Relaxed structures from a DFT study of the reaction Si-C + NH3 → Si-NH2 + H-C of one molecule with one Si-C bond in hydrogenated amorphous silicon carbonitride (SiCN:H) with 39% H (modelled as Si36N22C28H54)

They can include metastable forms, forms that only their symmetry keeps from distorting, and reference structures, such as a clean host or a free molecule. Many lattices were held, and may come from another functional. Learned potentials proposed many of the starting structures, and made any amorphous part.

A cell of the film after the reaction (28 C, 57 H, 23 N and 36 Si atoms), relaxed in r2SCAN+rVV10:
144
Lattice="11.5693 0.2679 -0.4327 0.2692 11.4984 0.0281 -0.4302 0.0328 11.6362" pbc="T T T"
C 5.497 7.982 -0.075
H 5.596 9.048 0.11
C 7.84 11.061 0.078
Si 8.807 0.958 0.286
H 8.273 3.37 0.307
H 0.524 5.566 0.286
N 4.959 2.903 0.38
N 4.619 5.463 0.413
H 6.372 7.496 0.379
H 0.406 3.514 0.509
Si 3.962 7.142 0.588
C 0.177 2.471 0.738
H 11.383 8.462 0.65
H 3.446 9.836 0.671
Si 3.449 3.866 0.867
C 8.018 2.549 0.996
H 5.465 5.351 0.985
H 11.015 2.77 1.113
C 0.721 8.811 1.054
H 4.722 10.765 1.116
C 4.996 0.203 1.223
Si 1.764 1.569 1.162
Si 0.342 10.671 1.15
H 2.325 5.968 1.407
C 10.156 0.268 1.521
Si 6.265 2.976 1.54
H 10.693 1.17 1.849
Si 6.941 10.992 1.78
N 1.759 11.453 1.794
H 8.57 2.781 1.924
H 6.447 4.408 1.956
C 2.714 5.152 2.014
C 2.907 2.446 2.254
C 3.502 7.887 2.309
H 4.026 8.858 2.291
H 3.686 5.492 2.376
H 11.445 6.923 2.466
Si 4.268 1.232 2.579
Si 1.657 8.346 2.617
N 6.251 9.727 2.805
N 7.762 0.303 2.936
N 5.703 2.141 2.963
H 6.877 8.978 3.107
H 9.63 9.727 3.243
Si 9.662 11.218 3.187
C 0.775 6.925 3.468
Si 2.101 11.293 3.464
Si 1.856 5.43 3.597
H 5.575 6.56 3.597
N 1.552 9.685 3.731
Si 2.024 2.617 3.887
Si 4.252 7.179 3.926
C 3.889 11.536 3.903
Si 6.842 1.344 3.984
N 0.983 4.01 4.035
N 0.989 1.2 4.103
Si 5.291 10.301 4.192
H 7.215 3.521 4.278
H 0.429 7.249 4.457
N 7.664 2.682 4.645
N 3.258 5.835 4.634
H 1.363 9.374 4.674
N 10.495 11.67 4.752
Si 11.331 1.522 4.878
H 5.387 4.36 4.89
Si 11.454 4.394 4.949
H 10.706 5.659 4.853
N 10.415 3.005 4.987
C 5.872 0.277 5.143
C 4.688 8.682 5.052
H 9.483 8.616 5.233
Si 4.127 0.985 5.439
C 3.19 2.704 5.416
Si 4.019 4.459 5.457
H 8.452 5.532 5.486
H 3.811 8.946 5.662
Si 8.86 3.076 5.799
H 5.454 8.326 5.761
H 8.291 9.716 5.949
C 9.289 9.282 6.081
H 6.74 11.601 6.073
H 1.452 10.154 6.158
Si 10.606 10.598 6.201
C 8.521 4.835 6.328
H 0.75 8.511 6.261
C 0.75 9.514 6.71
N 0.725 1.375 6.758
N 0.903 4.105 6.776
H 7.554 4.849 6.849
N 3.783 0.204 6.931
Si 1.9 2.694 6.853
H 1.415 4.969 6.946
H 9.277 5.217 7.023
H 9.278 8.671 6.989
H 4.491 10.781 6.988
N 4.084 4.853 7.142
N 8.441 2.093 7.2
H 7.478 2.422 7.362
H 4.228 5.821 7.408
H 5.484 2.759 7.849
C 10.581 11.499 7.879
H 7.102 11.052 7.959
Si 0.291 0.823 8.32
Si 4.338 3.607 8.308
H 2.84 8.635 8.277
Si 8.767 0.914 8.412
Si 1.622 9.501 8.356
Si 3.271 0.706 8.481
C 2.822 2.537 8.452
H 0.851 6.225 8.485
N 7.717 11.327 8.719
H -0.149 4.815 8.909
C 2.001 11.244 8.867
H 10.965 6.726 9.007
H 9.253 8.597 9.161
H 5.532 1.044 9.325
C 0.233 5.774 9.268
Si 10.855 10.362 9.399
N 0.168 2.157 9.495
H 4.765 4.242 9.575
N 0.553 8.895 9.608
C 4.629 0.615 9.768
H 6.644 9.263 9.769
C 9.372 9.357 9.948
Si 1.782 2.678 10.01
H 5.146 11.059 9.988
H 8.451 2.626 10.084
Si 7.739 10.214 10.077
C 8.968 1.657 10.167
Si 10.771 1.847 10.42
H 5.134 7.846 10.479
H 3.507 9.572 10.611
Si 1.834 11.289 10.69
Si 1.155 5.589 10.861
H 9.642 8.81 10.856
N 2.036 4.099 10.987
H 4.514 5.364 11.084
Si 1.33 8.537 11.135
C -0.01 11.288 11.06
C 2.272 1.373 11.229
N 2.141 7.008 11.153
C 2.675 9.774 11.286
H 6.593 11.668 11.25
Si 4.101 1.322 11.431
